Relaxed surfaces of Sc6BaCaAu8Ge8 (P3)

Miller indices refer to the conventional cell with roughly a = 7.6 Å, c = 29.3 Å. A slab's termination, or an adsorbate's site, needn't be the most stable one. Unless it was free, the lattice is the bulk crystal's, which may come from another functional.

A (0001) slab (24 Au, 3 Ba, 3 Ca, 24 Ge and 18 Sc atoms), relaxed in r2SCAN with the first 45 atoms held:
72
Lattice="7.5619 0 0 -3.781 6.5488 0 0 0 43.2584" pbc="T T F"
Sc 0 0 13.225
Sc 3.781 2.183 13.2
Sc 0 4.366 13.255
Au 2.547 0.014 14.525
Au 6.276 2.198 14.525
Au 2.52 4.336 14.525
Ge 1.171 2.134 15.207
Ge -2.519 4.468 15.207
Ge 1.348 6.496 15.207
Sc 0 0 16.802
Ba 3.781 2.183 16.927
Ca 0 4.366 16.935
Au 1.175 2.132 18.853
Au -2.522 4.465 18.853
Au 1.347 6.5 18.853
Ge 2.566 0.022 19.258
Ge 6.26 2.211 19.258
Ge 2.517 4.316 19.258
Sc 0 0 20.613
Sc 0 4.366 20.642
Sc 3.781 2.183 20.687
Au -1.252 2.177 22.001
Au 2.521 4.376 22.001
Au -1.269 6.544 22.001
Ge 5.034 0.003 22.724
Ge 1.267 2.188 22.724
Ge 5.042 4.358 22.724
Sc 0 0 24.127
Sc 3.781 2.183 24.186
Sc 0 4.366 24.163
Au 5.068 0.018 25.45
Au 1.262 2.151 25.45
Au 5.012 4.38 25.45
Ge -1.26 2.287 26.133
Ge 2.431 4.314 26.133
Ge -1.17 6.497 26.133
Sc 0 4.366 27.768
Ba 0 0 27.868
Ca 3.781 2.183 27.88
Au -1.26 2.285 29.784
Au 2.432 4.315 29.784
Au -1.172 6.497 29.784
Ge 5.084 0.029 30.205
Ge 1.265 2.132 30.205
Ge 4.995 4.388 30.205
Au 2.521 0 8.121
Au -1.26 2.183 8.121
Au 2.52 4.366 8.121
Ge 1.26 2.183 8.275
Ge -2.52 4.366 8.275
Ge 1.26 6.548 8.275
Sc 0 0 9.683
Sc 3.781 2.183 9.675
Sc 0 4.366 9.688
Au 5.041 0.003 11.04
Au 1.263 2.181 11.04
Au 5.039 4.364 11.04
Ge -1.257 2.186 11.792
Ge 2.516 4.368 11.792
Ge -1.26 6.544 11.792
Sc 0 0 31.568
Sc 3.781 2.183 31.585
Sc 0 4.366 31.601
Au 5.03 0.008 32.972
Au 1.273 2.189 32.972
Au 5.04 4.352 32.972
Ge -1.244 2.183 33.706
Ge 2.512 4.38 33.706
Ge -1.268 6.535 33.706
Sc 0 0 34.719
Ca 3.781 2.183 35.13
Ba 0 4.366 35.677

A (0001) slab (24 Au, 3 Ba, 3 Ca, 24 Ge and 18 Sc atoms), relaxed in r2SCAN with the first 45 atoms held:
72
Lattice="7.5619 0 0 -3.781 6.5488 0 0 0 43.2335" pbc="T T F"
Sc 0 0 13.174
Sc 3.781 2.183 13.233
Sc 0 4.366 13.211
Au 5.068 0.018 14.497
Au 1.262 2.151 14.497
Au 5.012 4.38 14.497
Ge -1.26 2.287 15.18
Ge 2.431 4.314 15.18
Ge -1.17 6.497 15.18
Sc 0 4.366 16.815
Ba 0 0 16.915
Ca 3.781 2.183 16.928
Au -1.26 2.285 18.831
Au 2.432 4.315 18.831
Au -1.172 6.497 18.831
Ge 5.084 0.029 19.252
Ge 1.265 2.132 19.252
Ge 4.995 4.388 19.252
Sc 0 4.366 20.626
Sc 0 0 20.724
Sc 3.781 2.183 20.692
Au 1.267 2.225 21.995
Au -2.487 4.339 21.995
Au 1.22 6.533 21.995
Ge 2.421 0.055 22.703
Ge 6.304 2.069 22.703
Ge 2.619 4.425 22.703
Sc 0 0 24.327
Ca 3.781 2.183 24.406
Ba 0 4.366 24.395
Au 2.428 0.051 26.299
Au 6.304 2.077 26.299
Au 2.611 4.421 26.299
Ge 1.264 2.236 26.733
Ge -2.476 4.336 26.733
Ge 1.213 6.525 26.733
Sc 0 0 28.093
Sc 3.781 2.183 28.1
Sc 0 4.366 28.154
Au 5.047 0.007 29.473
Au 1.263 2.174 29.473
Au 5.032 4.367 29.473
Ge -1.256 2.188 30.194
Ge 2.514 4.366 30.194
Ge -1.258 6.543 30.194
Au 5.041 0 8.099
Au 1.26 2.183 8.099
Au -2.52 4.366 8.099
Ge 2.521 0 8.25
Ge -1.261 2.183 8.25
Ge 2.521 4.365 8.25
Sc 0 0 9.652
Sc 3.781 2.183 9.665
Sc 0 4.366 9.663
Au -1.258 2.18 11.017
Au 2.522 4.369 11.017
Au -1.264 6.548 11.017
Ge 5.036 0.002 11.767
Ge 1.264 2.186 11.767
Ge 5.042 4.361 11.767
Sc 0 0 31.521
Sc 3.781 2.183 31.621
Sc 0 4.366 31.594
Au -1.252 2.189 32.932
Au 2.511 4.37 32.932
Au -1.259 6.538 32.932
Ge 5.042 0.016 33.672
Ge 1.274 2.174 33.672
Ge 5.027 4.358 33.672
Sc 0 0 34.664
Ca 0 4.366 35.104
Ba 3.781 2.183 35.655
